Relaxed point defects in VAlB4 (Immm)

Each is one defect in a periodic cell, named by the atoms that it adds and removes. Nearby atoms may have rearranged, and its site needn't be the most stable one. Unless it was free, the lattice is the bulk crystal's, which may come from another functional.

One interstitial H atom (Al4B16HV4, net moment 0.4 μB), relaxed in r2SCAN with the lattice free:
25
Lattice="2.9764 5.1414 0.0122 -4.4616 2.5615 -3.2419 -8.9239 5.1383 0.0134" pbc="T T T"
H -4.457 6.034 -3.079
B -2.966 3.38 -1.611
B -4.451 4.25 -1.619
B -1.474 4.251 -1.63
B -7.427 5.949 -1.64
B -4.446 5.959 -1.636
B -1.479 5.955 -1.635
B -8.914 6.826 -1.597
B -5.943 6.83 -1.591
B -2.953 6.836 -1.573
B 0.004 6.821 -1.629
B -8.908 8.523 -1.623
B -5.94 8.528 -1.596
B -2.962 8.528 -1.592
B -7.424 9.396 -1.624
B -4.457 9.392 -1.604
B -7.424 11.094 -1.627
Al -1.59 2.448 -0.022
V -5.941 5.103 0
V -2.946 5.104 0.003
V 0.011 5.122 0.004
Al -7.32 7.598 -0.001
Al -4.436 7.688 0.013
Al -1.491 7.685 0.014
V -5.95 10.246 0.022
